Relaxed structures from a DFT study of these cases:
- bis(ethylcyclopentadienyl)ruthenium adsorbed on a full inhibitor layer of diethyl sulfide (bound by Et2S → C2H5S* + C2H5*; 2.5 per nm²) on bare Ru(0001)
- the reaction Ru(EtCp)2 → C14H17Ru* + H* (by C-H scission; Ru(EtCp)2 = bis(ethylcyclopentadienyl)ruthenium) at a full inhibitor layer of diethyl sulfide (bound by Et2S → C2H5S* + C2H5*; 2.5 per nm²) on bare Ru(0001)
- the reaction [C2H5S]* + Ru(EtCp)2 → EtCp* + [C2H5S]Ru(EtCp) (Ru(EtCp)2 = bis(ethylcyclopentadienyl)ruthenium) at a full inhibitor layer of diethyl sulfide (bound by Et2S → C2H5S* + C2H5*; 2.5 per nm²) on bare Ru(0001)
- bis(ethylcyclopentadienyl)ruthenium adsorbed on a full inhibitor layer of diethyl sulfide (bound by Et2S → C2H5S* + C2H5*; 2.5 per nm²), less one molecule per cell, on bare Ru(0001)
- the reaction Ru(EtCp)2 → C14H17Ru* + H* (by C-H scission; Ru(EtCp)2 = bis(ethylcyclopentadienyl)ruthenium) at a full inhibitor layer of diethyl sulfide (bound by Et2S → C2H5S* + C2H5*; 2.5 per nm²), less one molecule per cell, on bare Ru(0001)

They can include metastable forms and reference structures, such as a clean host or a free molecule. Learned potentials proposed many of the starting structures, and made any amorphous part.

A slab (C26H48Ru101S3), relaxed in r2SCAN+rVV10 with the first 50 atoms held:
178
Lattice="13.485 0 0 -6.7425 11.6784 0 0 0 27.5" pbc="T T F"
Ru 0 1.557 6
Ru 2.697 1.557 6
Ru 5.394 1.557 6
Ru 8.091 1.557 6
Ru 10.788 1.557 6
Ru -1.349 3.893 6
Ru 1.348 3.893 6
Ru 4.045 3.893 6
Ru 6.742 3.893 6
Ru 9.439 3.893 6
Ru -2.697 6.229 6
Ru 0 6.229 6
Ru 2.697 6.229 6
Ru 5.394 6.229 6
Ru 8.091 6.229 6
Ru -4.046 8.564 6
Ru -1.349 8.564 6
Ru 1.348 8.564 6
Ru 4.045 8.564 6
Ru 6.742 8.564 6
Ru -5.394 10.9 6
Ru -2.697 10.9 6
Ru 0 10.9 6
Ru 2.697 10.9 6
Ru 5.394 10.9 6
Ru 1.348 0.779 8.126
Ru 4.045 0.779 8.126
Ru 6.742 0.779 8.126
Ru 9.439 0.779 8.126
Ru 12.136 0.779 8.126
Ru 0 3.114 8.126
Ru 2.697 3.114 8.126
Ru 5.394 3.114 8.126
Ru 8.091 3.114 8.126
Ru 10.788 3.114 8.126
Ru -1.349 5.45 8.126
Ru 1.348 5.45 8.126
Ru 4.045 5.45 8.126
Ru 6.742 5.45 8.126
Ru 9.439 5.45 8.126
Ru -2.697 7.786 8.126
Ru 0 7.786 8.126
Ru 2.697 7.786 8.126
Ru 5.394 7.786 8.126
Ru 8.091 7.786 8.126
Ru -4.046 10.121 8.126
Ru -1.349 10.121 8.126
Ru 1.348 10.121 8.126
Ru 4.045 10.121 8.126
Ru 6.742 10.121 8.126
Ru 0.005 1.544 10.233
Ru 1.339 3.886 10.241
Ru 4.046 3.898 10.247
Ru 9.442 3.898 10.242
Ru -2.688 6.228 10.241
Ru -0.011 6.236 10.248
Ru 5.388 6.225 10.23
Ru 8.081 6.234 10.206
Ru 4.038 8.557 10.217
Ru 6.735 8.554 10.231
Ru 5.39 10.904 10.234
Ru 2.693 1.544 10.259
Ru 5.398 1.548 10.267
Ru 8.096 1.545 10.259
Ru 10.782 1.548 10.256
Ru -1.344 3.899 10.262
Ru 6.75 3.906 10.252
Ru 2.697 6.225 10.262
Ru -4.046 8.555 10.26
Ru -1.349 8.554 10.252
Ru 1.333 8.563 10.287
Ru -5.387 10.891 10.25
Ru -2.704 10.891 10.251
Ru 0.001 10.911 10.259
Ru 2.694 10.919 10.254
Ru 1.377 0.732 12.319
Ru 12.12 0.73 12.313
Ru 4.063 0.763 12.315
Ru 0.01 3.096 12.307
Ru 2.725 3.135 12.299
Ru 5.445 3.141 12.283
Ru 8.115 3.113 12.303
Ru 10.734 3.121 12.295
Ru 1.304 5.442 12.287
Ru 3.97 5.364 12.341
Ru 6.733 5.412 12.328
Ru 9.421 5.406 12.265
Ru 5.423 7.742 12.3
Ru -0.048 7.778 12.321
Ru 8.087 7.775 12.326
Ru -4.056 10.119 12.298
Ru -1.345 10.082 12.291
Ru 1.334 10.146 12.324
Ru 4.065 10.107 12.284
Ru 6.762 10.09 12.259
Ru 9.399 0.724 12.384
Ru 6.643 0.755 12.365
Ru -1.343 5.39 12.403
Ru -2.742 7.78 12.359
Ru 2.665 7.765 12.367
H 1.332 7.08 13.352
S 0.03 1.448 13.999
S 4.102 8.543 13.986
C 5.457 0.569 14.218
H 4.329 0.824 14.214
H 2.871 3.353 14.214
H 5.867 3.645 14.249
C 3.238 4.446 14.217
S -4.161 7.29 14.223
H 11.339 2.662 14.336
C 6.606 4.509 14.26
H 1.675 10.546 14.292
C 2.344 11.472 14.297
C -1.507 4.872 14.396
H -1.485 10.05 14.481
H 3.33 11.05 14.507
H -3.806 10.264 14.551
H 4.189 4.325 14.735
H 5.818 1.424 14.802
H 8.072 2.922 14.807
C 11.364 3.628 14.847
H 1.234 5.147 14.791
C 7.88 3.989 14.877
Ru 9.795 5.114 14.908
H -5.53 9.968 14.863
H 5.297 6.199 15.01
H -1.482 7.817 14.994
C -1.165 10.961 15.032
C 2.275 5.191 15.14
H 0.059 7.055 15.134
C 6.159 5.573 15.19
H 2.545 6.245 15.218
C -4.53 9.874 15.292
H -0.138 10.779 15.344
H 7.699 1.069 15.431
C 8.69 0.628 15.507
C -1.542 5.753 15.541
H 9.404 1.446 15.628
C -0.921 7.112 15.621
C -4.218 8.451 15.666
C -0.003 1.245 15.839
C 4.013 8.728 15.822
H 4.922 10.68 15.866
H -1.797 10.982 15.93
H 0.313 0.217 16.018
H 2.999 9.081 16.027
H 6.069 9.347 16
H 12.435 1.353 16.128
C 8.071 4.688 16.13
H 2.287 4.757 16.147
H -3.244 8.356 16.148
H 1.912 2.185 16.163
C 10.903 3.784 16.188
H 4.132 7.727 16.243
H -4.451 10.537 16.16
H 0.523 3.274 16.311
C 6.995 5.662 16.258
H 8.51 8.025 16.323
C 5.076 9.691 16.3
H 8.718 0.029 16.429
C 0.881 2.265 16.517
C -2.223 5.104 16.612
H 10.437 3.026 16.801
H 8.451 4.209 17.029
C -0.748 7.655 17.033
H -0.266 8.635 17.004
H 6.398 7.486 17.204
H 5.054 9.779 17.39
C 6.793 6.504 17.478
H 0.876 2.11 17.599
H -2.383 5.509 17.6
H -0.126 6.99 17.637
H -1.702 7.774 17.553
H 4.85 5.701 18.011
H 7.757 6.676 17.971
C 5.832 5.838 18.469
H 6.198 4.851 18.761
H 5.712 6.439 19.373

A slab (C12H30Ru100S3), relaxed in r2SCAN+rVV10 with the first 50 atoms held:
145
Lattice="13.485 0 0 -6.7425 11.6784 0 0 0 25" pbc="T T F"
Ru 0 1.557 6
Ru 2.697 1.557 6
Ru 5.394 1.557 6
Ru 8.091 1.557 6
Ru 10.788 1.557 6
Ru -1.349 3.893 6
Ru 1.348 3.893 6
Ru 4.045 3.893 6
Ru 6.742 3.893 6
Ru 9.439 3.893 6
Ru -2.697 6.229 6
Ru 0 6.229 6
Ru 2.697 6.229 6
Ru 5.394 6.229 6
Ru 8.091 6.229 6
Ru -4.046 8.564 6
Ru -1.349 8.564 6
Ru 1.348 8.564 6
Ru 4.045 8.564 6
Ru 6.742 8.564 6
Ru -5.394 10.9 6
Ru -2.697 10.9 6
Ru 0 10.9 6
Ru 2.697 10.9 6
Ru 5.394 10.9 6
Ru 1.348 0.779 8.126
Ru 4.045 0.779 8.126
Ru 6.742 0.779 8.126
Ru 9.439 0.779 8.126
Ru 12.136 0.779 8.126
Ru 0 3.114 8.126
Ru 2.697 3.114 8.126
Ru 5.394 3.114 8.126
Ru 8.091 3.114 8.126
Ru 10.788 3.114 8.126
Ru -1.349 5.45 8.126
Ru 1.348 5.45 8.126
Ru 4.045 5.45 8.126
Ru 6.742 5.45 8.126
Ru 9.439 5.45 8.126
Ru -2.697 7.786 8.126
Ru 0 7.786 8.126
Ru 2.697 7.786 8.126
Ru 5.394 7.786 8.126
Ru 8.091 7.786 8.126
Ru -4.046 10.121 8.126
Ru -1.349 10.121 8.126
Ru 1.348 10.121 8.126
Ru 4.045 10.121 8.126
Ru 6.742 10.121 8.126
Ru 10.781 1.549 10.249
Ru 0.004 1.554 10.234
Ru 8.096 1.551 10.228
Ru 4.043 3.903 10.248
Ru 9.436 3.884 10.243
Ru 5.401 6.233 10.225
Ru 8.091 6.227 10.242
Ru 4.044 8.555 10.231
Ru 6.733 8.56 10.244
Ru -2.704 10.892 10.247
Ru 2.688 10.908 10.233
Ru 5.389 10.905 10.241
Ru 2.686 1.549 10.282
Ru 5.402 1.545 10.254
Ru -1.353 3.899 10.271
Ru 1.343 3.89 10.257
Ru 6.752 3.895 10.261
Ru -2.696 6.227 10.251
Ru -0.013 6.233 10.258
Ru 2.705 6.23 10.258
Ru -4.042 8.568 10.257
Ru -1.339 8.563 10.253
Ru 1.345 8.557 10.258
Ru -5.384 10.901 10.26
Ru 0.004 10.915 10.252
Ru 4.079 0.76 12.325
Ru 12.111 0.759 12.309
Ru 2.733 3.148 12.311
Ru 5.438 3.14 12.268
Ru 8.069 3.118 12.289
Ru 10.767 3.135 12.284
Ru -0.013 3.16 12.344
Ru -1.326 5.441 12.313
Ru 6.717 5.431 12.292
Ru 9.42 5.411 12.348
Ru 1.305 5.473 12.295
Ru 5.416 7.75 12.335
Ru -2.687 7.792 12.348
Ru 0.003 7.784 12.301
Ru 2.652 7.772 12.333
Ru 8.098 7.802 12.341
Ru -4.064 10.141 12.305
Ru -1.334 10.087 12.292
Ru 1.315 10.123 12.28
Ru 4.041 10.149 12.301
Ru 6.777 10.096 12.276
Ru 1.377 0.738 12.365
Ru 6.679 0.767 12.36
Ru 9.423 0.783 12.361
Ru 4.023 5.367 12.357
S -0.048 1.551 13.996
S 9.441 6.997 14.035
S 4.054 8.602 13.98
C 5.564 0.649 14.227
H 4.435 0.87 14.249
H 2.974 3.374 14.23
C 3.429 4.433 14.227
C 9.481 0.878 14.502
H -1.389 10.155 14.56
H 10.366 2.87 14.729
H 4.387 4.244 14.729
H 1.499 5.376 14.685
H 10.375 0.318 14.801
H 5.95 1.526 14.763
H 8.605 2.855 14.829
H 8.612 0.325 14.873
C 9.505 2.278 15.088
C 2.515 5.281 15.106
C -0.986 11.061 15.055
H 2.902 6.295 15.203
H 0.072 10.865 15.239
H 6.001 10.192 15.437
H 6.472 8.508 15.636
H -4.755 9.373 15.574
C -0.223 1.537 15.835
C -4.166 7.313 15.844
C 4.355 8.849 15.785
H -3.027 9.138 15.836
H 12.19 1.633 16.02
C 5.789 9.278 15.999
H -1.503 11.123 16.022
H 0.11 0.546 16.149
H 0.257 3.619 16.082
H 2.397 4.852 16.109
H 8.346 6.916 16.139
C -4.017 8.791 16.131
H 3.631 9.603 16.099
H 9.57 2.272 16.188
H 1.644 2.534 16.238
H -3.379 6.714 16.304
H 4.125 7.899 16.27
C 0.583 2.65 16.463
H 5.982 9.459 17.06
H -4.151 8.981 17.199
H 0.458 2.643 17.549
